Relaxed structures: P63/mmc PtSn(10-11) on Fm-3m Cu(100)

3 cells of PtSn(10-11) on 13 of Cu(100), with [01-1-1] along [015]; the film is strained by +3.9% and −1.5% in the plane and −1.0% along its normal. The learned potential PET-MAD placed the film on the substrate, for up to three pairs of terminations. DFT then relaxed up to 6 Å on each side of the interface, with the rest of the substrate held and the rest of the film rigid, and the same atoms of each slab alone.

The interface (91 Cu, 24 Pt and 24 Sn atoms), relaxed in r2SCAN+rVV10:
139
Lattice="-7.5718 -5.0479 0 5.0479 -7.5718 0 0 0 35.84" pbc="T T F"
Cu -2.524 -10.097 6.806
Cu 0 -10.097 6.806
Cu -5.048 -7.573 6.806
Cu -2.524 -7.573 6.806
Cu 0 -7.573 6.806
Cu 2.524 -7.573 6.806
Cu -5.048 -5.049 6.806
Cu -2.524 -5.049 6.806
Cu 0 -5.049 6.806
Cu 2.524 -5.049 6.806
Cu -2.524 -2.525 6.806
Cu 0 -2.525 6.806
Cu 0 -0.001 6.806
Cu -1.263 -11.359 8.524
Cu -3.787 -8.835 8.524
Cu -1.263 -8.835 8.524
Cu 1.261 -8.835 8.524
Cu -6.31 -6.311 8.524
Cu -3.787 -6.311 8.524
Cu -1.263 -6.311 8.524
Cu 1.261 -6.311 8.524
Cu 3.785 -6.311 8.524
Cu -3.787 -3.787 8.524
Cu -1.263 -3.787 8.524
Cu 1.261 -3.787 8.524
Cu -1.263 -1.263 8.524
Cu -2.523 -10.095 10.302
Cu 0.001 -10.095 10.302
Cu -5.047 -7.571 10.302
Cu -2.523 -7.571 10.302
Cu 0.001 -7.571 10.302
Cu 2.525 -7.571 10.302
Cu -7.571 -5.047 10.302
Cu -5.047 -5.047 10.302
Cu -2.523 -5.047 10.302
Cu 0.001 -5.047 10.302
Cu 2.525 -5.047 10.302
Cu -2.523 -2.523 10.302
Cu 0.001 -2.523 10.302
Cu -1.262 -11.358 12.056
Cu -3.786 -8.834 12.056
Cu -1.262 -8.834 12.056
Cu 1.262 -8.834 12.056
Cu -6.31 -6.31 12.056
Cu -3.786 -6.31 12.056
Cu -1.262 -6.31 12.056
Cu 1.262 -6.31 12.056
Cu 3.786 -6.31 12.056
Cu -3.786 -3.786 12.056
Cu -1.262 -3.786 12.056
Cu 1.262 -3.786 12.056
Cu -1.262 -1.262 12.056
Cu -2.514 -10.076 13.842
Cu -0.002 -10.098 13.838
Cu -0.016 -7.58 13.841
Cu 2.512 -7.58 13.8
Cu -5.03 -7.548 13.817
Cu -2.54 -5.078 13.832
Cu -0.006 -5.059 13.834
Cu -7.566 -5.044 13.831
Cu -5.037 -5.049 13.833
Cu 2.531 -5.029 13.8
Cu -2.54 -2.538 13.813
Cu 0.004 -2.509 13.829
Cu -2.53 -7.572 13.852
Cu 3.746 -6.278 15.524
Cu -1.304 -3.795 15.538
Cu 1.316 -3.765 15.544
Cu -1.229 -11.371 15.594
Cu 1.267 -8.856 15.606
Cu -3.804 -8.768 15.649
Cu -1.26 -8.829 15.643
Cu -6.281 -6.303 15.613
Cu -1.285 -6.333 15.635
Cu 1.284 -6.334 15.568
Cu -3.773 -3.82 15.632
Cu -1.316 -1.252 15.564
Cu -3.8 -6.311 15.696
Cu -2.592 -10.129 17.249
Cu 4.959 -7.492 17.215
Cu 0.104 -4.985 17.191
Cu -0.101 -2.594 17.191
Cu 0.081 -10.218 17.353
Cu 0.072 -7.619 17.352
Cu 2.52 -7.514 17.413
Cu 2.539 -5.052 17.415
Cu -2.486 -4.97 17.404
Cu -5.118 -7.61 17.524
Cu -2.558 -7.494 17.542
Cu -5.042 -5.115 17.549
Cu -2.538 -2.46 17.474
Pt -1.268 -9.121 19.072
Pt -0.792 -6.048 19.146
Pt 0.656 -1.284 19.078
Sn -3.67 -9.434 19.848
Sn 3.25 -8.548 19.799
Pt 1.963 -6.118 19.8
Pt -3.867 -2.696 19.863
Sn -3.019 -5.163 20.01
Sn -1.084 -11.656 20.212
Pt -4.772 -7.127 20.205
Sn 0.537 -3.81 20.154
Sn 0.25 -7.88 20.697
Pt -2.438 -7.407 21.525
Pt 4.129 -6.571 21.567
Pt -1.726 -3.186 21.57
Sn 1.836 -6.054 22.839
Sn -4.052 -2.732 22.835
Sn -4.864 -6.935 22.858
Pt -6.167 -4.439 23.006
Pt 0.553 -3.655 23.012
Sn -2.428 -9.595 23.182
Pt -0.31 -7.848 23.19
Sn -1.574 -5.41 23.195
Sn -0.692 -1.2 23.196
Pt -4.763 -9.14 24.5
Pt 1.967 -8.299 24.5
Pt -3.922 -4.934 24.5
Sn -0.384 -7.827 25.787
Sn -6.273 -4.462 25.787
Sn 0.458 -3.621 25.787
Pt -2.501 -9.592 25.94
Pt -1.66 -5.386 25.94
Pt -0.819 -1.179 25.94
Sn -3.795 -7.146 26.155
Sn 2.935 -6.304 26.155
Sn -2.954 -2.939 26.155
Pt -0.314 -10.031 27.511
Pt -6.203 -6.666 27.511
Pt 0.528 -5.825 27.511
Sn -2.672 -9.554 28.715
Sn -1.83 -5.348 28.715
Sn -0.989 -1.141 28.715
Pt -3.789 -7.146 28.813
Pt 2.941 -6.305 28.813
Pt -2.948 -2.94 28.813
Sn 0.826 -8.068 29.033
Sn -5.063 -4.702 29.033
Sn 1.667 -3.861 29.033

The strained slab of P63/mmc PtSn(10-11) alone (24 Pt and 24 Sn atoms), relaxed in r2SCAN+rVV10:
48
Lattice="-7.5718 -5.0479 0 5.0479 -7.5718 0 0 0 24" pbc="T T F"
Pt -1.339 -9.81 6.999
Pt -0.497 -5.604 6.999
Pt 0.344 -1.397 6.999
Sn -3.654 -9.348 7.993
Sn 3.077 -8.506 7.993
Sn -2.813 -5.141 7.993
Pt -4.865 -6.918 8.201
Pt 1.866 -6.077 8.201
Pt -4.023 -2.711 8.201
Sn -0.242 -7.842 8.304
Sn -6.131 -4.477 8.304
Sn 0.599 -3.636 8.304
Pt -2.618 -7.367 9.648
Pt 4.112 -6.526 9.648
Pt -1.777 -3.161 9.648
Sn 0.918 -10.263 10.896
Sn -4.971 -6.898 10.896
Sn 1.76 -6.057 10.896
Pt -0.325 -7.826 11.038
Pt -6.215 -4.461 11.038
Pt 0.516 -3.62 11.038
Sn -2.436 -9.591 11.217
Sn -1.595 -5.385 11.217
Sn -0.753 -1.178 11.217
Pt -4.806 -9.119 12.514
Pt 1.924 -8.278 12.514
Pt -3.965 -4.913 12.514
Sn -0.427 -7.806 13.8
Sn -6.316 -4.441 13.8
Sn 0.414 -3.599 13.8
Pt -2.544 -9.571 13.954
Pt -1.703 -5.364 13.954
Pt -0.862 -1.158 13.954
Sn -3.838 -7.124 14.168
Sn 2.892 -6.283 14.168
Sn -2.997 -2.918 14.168
Pt -0.357 -10.01 15.524
Pt -6.246 -6.645 15.524
Pt 0.484 -5.803 15.524
Sn -2.715 -9.533 16.729
Sn -1.874 -5.326 16.729
Sn -1.032 -1.12 16.729
Pt -3.832 -7.125 16.827
Pt 2.898 -6.284 16.827
Pt -2.991 -2.918 16.827
Sn 0.783 -8.046 17.047
Sn -5.106 -4.681 17.047
Sn 1.624 -3.84 17.047

The interface (91 Cu, 24 Pt and 24 Sn atoms), relaxed in r2SCAN+rVV10:
139
Lattice="-7.5718 -5.0479 0 5.0479 -7.5718 0 0 0 35.84" pbc="T T F"
Cu -2.524 -10.097 6.566
Cu 0 -10.097 6.566
Cu -5.048 -7.573 6.566
Cu -2.524 -7.573 6.566
Cu 0 -7.573 6.566
Cu 2.524 -7.573 6.566
Cu -5.048 -5.049 6.566
Cu -2.524 -5.049 6.566
Cu 0 -5.049 6.566
Cu 2.524 -5.049 6.566
Cu -2.524 -2.525 6.566
Cu 0 -2.525 6.566
Cu 0 -0.001 6.566
Cu -1.263 -11.359 8.284
Cu -3.787 -8.835 8.284
Cu -1.263 -8.835 8.284
Cu 1.261 -8.835 8.284
Cu -6.31 -6.311 8.284
Cu -3.787 -6.311 8.284
Cu -1.263 -6.311 8.284
Cu 1.261 -6.311 8.284
Cu 3.785 -6.311 8.284
Cu -3.787 -3.787 8.284
Cu -1.263 -3.787 8.284
Cu 1.261 -3.787 8.284
Cu -1.263 -1.263 8.284
Cu -2.523 -10.095 10.062
Cu 0.001 -10.095 10.062
Cu -5.047 -7.571 10.062
Cu -2.523 -7.571 10.062
Cu 0.001 -7.571 10.062
Cu 2.525 -7.571 10.062
Cu -7.571 -5.047 10.062
Cu -5.047 -5.047 10.062
Cu -2.523 -5.047 10.062
Cu 0.001 -5.047 10.062
Cu 2.525 -5.047 10.062
Cu -2.523 -2.523 10.062
Cu 0.001 -2.523 10.062
Cu -1.262 -11.358 11.816
Cu -3.786 -8.834 11.816
Cu -1.262 -8.834 11.816
Cu 1.262 -8.834 11.816
Cu -6.31 -6.31 11.816
Cu -3.786 -6.31 11.816
Cu -1.262 -6.31 11.816
Cu 1.262 -6.31 11.816
Cu 3.786 -6.31 11.816
Cu -3.786 -3.786 11.816
Cu -1.262 -3.786 11.816
Cu 1.262 -3.786 11.816
Cu -1.262 -1.262 11.816
Cu -2.521 -10.093 13.588
Cu 0.01 -10.092 13.578
Cu -5.051 -7.557 13.58
Cu -2.526 -7.573 13.591
Cu -0.003 -7.567 13.57
Cu 2.523 -7.577 13.576
Cu -5.043 -5.058 13.578
Cu -2.523 -5.051 13.597
Cu 0.003 -5.041 13.609
Cu 2.509 -5.038 13.576
Cu -2.536 -2.529 13.59
Cu 0.003 -2.535 13.594
Cu 0.007 -0.013 13.59
Cu -1.229 -11.368 15.321
Cu -3.824 -8.816 15.342
Cu -1.233 -8.839 15.347
Cu 1.273 -6.327 15.345
Cu 3.766 -6.297 15.312
Cu -1.271 -1.279 15.341
Cu 1.241 -8.805 15.358
Cu -6.292 -6.33 15.383
Cu -3.786 -6.304 15.38
Cu -1.257 -6.333 15.353
Cu -3.811 -3.803 15.367
Cu -1.285 -3.779 15.366
Cu 1.295 -3.754 15.393
Cu -2.527 -12.592 17.012
Cu -2.544 -10.122 17.002
Cu -2.488 -7.629 17.049
Cu 0.037 -5.058 16.986
Cu 2.573 -7.523 17.112
Cu -2.606 -2.49 17.054
Cu -0.02 -10.119 17.183
Cu -5.074 -5.065 17.197
Cu -2.512 -5.073 17.19
Cu 2.503 -5.03 17.204
Cu -0.039 -2.543 17.193
Cu 0.051 -7.575 17.273
Cu -5.02 -7.508 17.265
Pt 3.924 -6.157 19.146
Sn -1.549 -9.2 19.195
Pt -3.048 -6.717 19.335
Sn -0.75 -5.115 19.34
Sn 0.427 -0.946 19.298
Sn -4.014 -4.145 19.417
Pt -1.835 -2.586 19.401
Sn -4.848 -8.78 19.544
Sn 1.827 -7.864 19.526
Pt -1.327 -11.44 20.767
Pt -0.535 -7.333 20.797
Pt 0.397 -3.156 20.863
Sn 3.862 -6.012 21.973
Sn -2.886 -6.836 22.063
Sn -2.022 -2.632 22.089
Pt -4.146 -4.398 22.242
Pt -4.951 -8.626 22.284
Pt 1.756 -7.765 22.265
Sn -6.23 -6.15 22.444
Sn -0.349 -9.53 22.453
Sn 0.494 -5.352 22.463
Pt -2.722 -9.066 23.714
Pt 4.004 -8.204 23.711
Pt -1.901 -4.844 23.721
Sn -5.096 -8.58 25.003
Sn 1.635 -7.739 25.003
Sn -4.254 -4.374 25.003
Pt -0.479 -9.505 25.178
Pt -6.368 -6.139 25.178
Pt 0.362 -5.298 25.178
Sn -2.586 -11.27 25.358
Sn -1.745 -7.063 25.358
Sn -0.904 -2.857 25.358
Pt -4.11 -6.591 26.623
Pt 2.62 -5.749 26.623
Pt -3.269 -2.384 26.623
Sn -0.59 -9.477 27.936
Sn -6.479 -6.112 27.936
Sn 0.252 -5.27 27.936
Pt -2.7 -11.244 28.05
Pt -1.858 -7.037 28.05
Pt -1.017 -2.831 28.05
Sn -3.892 -8.818 28.372
Sn 2.838 -7.976 28.372
Sn -3.051 -4.611 28.372
Pt 0.496 -7.51 29.279
Pt -5.393 -4.144 29.279
Pt 1.337 -3.303 29.279

The strained slab of P63/mmc PtSn(10-11) alone (24 Pt and 24 Sn atoms), relaxed in r2SCAN+rVV10:
48
Lattice="-7.5718 -5.0479 0 5.0479 -7.5718 0 0 0 24" pbc="T T F"
Sn -1.595 -9.291 6.977
Sn -0.754 -5.084 6.977
Sn 0.087 -0.877 6.976
Pt -2.9 -6.842 7.225
Pt 3.83 -6 7.226
Pt -2.059 -2.636 7.225
Sn -4.866 -8.636 7.254
Sn 1.865 -7.795 7.254
Sn -4.025 -4.43 7.253
Pt -1.338 -11.53 8.509
Pt -0.497 -7.323 8.509
Pt 0.345 -3.116 8.509
Sn -2.881 -6.845 9.871
Sn 3.849 -6.003 9.871
Sn -2.04 -2.638 9.871
Pt -5.005 -8.607 10.041
Pt 1.725 -7.766 10.041
Pt -4.164 -4.401 10.04
Sn -0.377 -9.534 10.179
Sn -6.266 -6.168 10.179
Sn 0.464 -5.327 10.179
Pt -2.756 -9.057 11.514
Pt 3.974 -8.216 11.514
Pt -1.915 -4.851 11.514
Sn -5.114 -8.585 12.776
Sn 1.617 -7.744 12.776
Sn -4.273 -4.379 12.776
Pt -0.497 -9.51 12.951
Pt -6.386 -6.145 12.951
Pt 0.344 -5.303 12.951
Sn -2.605 -11.275 13.131
Sn -1.763 -7.068 13.131
Sn -0.922 -2.862 13.131
Pt -4.129 -6.596 14.396
Pt 2.602 -5.755 14.396
Pt -3.287 -2.389 14.396
Sn -0.608 -9.482 15.71
Sn -6.497 -6.117 15.71
Sn 0.233 -5.275 15.71
Pt -2.718 -11.249 15.823
Pt -1.877 -7.043 15.823
Pt -1.035 -2.836 15.823
Sn -3.91 -8.823 16.146
Sn 2.82 -7.982 16.146
Sn -3.069 -4.616 16.146
Pt 0.478 -7.515 17.052
Pt -5.411 -4.15 17.052
Pt 1.319 -3.308 17.052
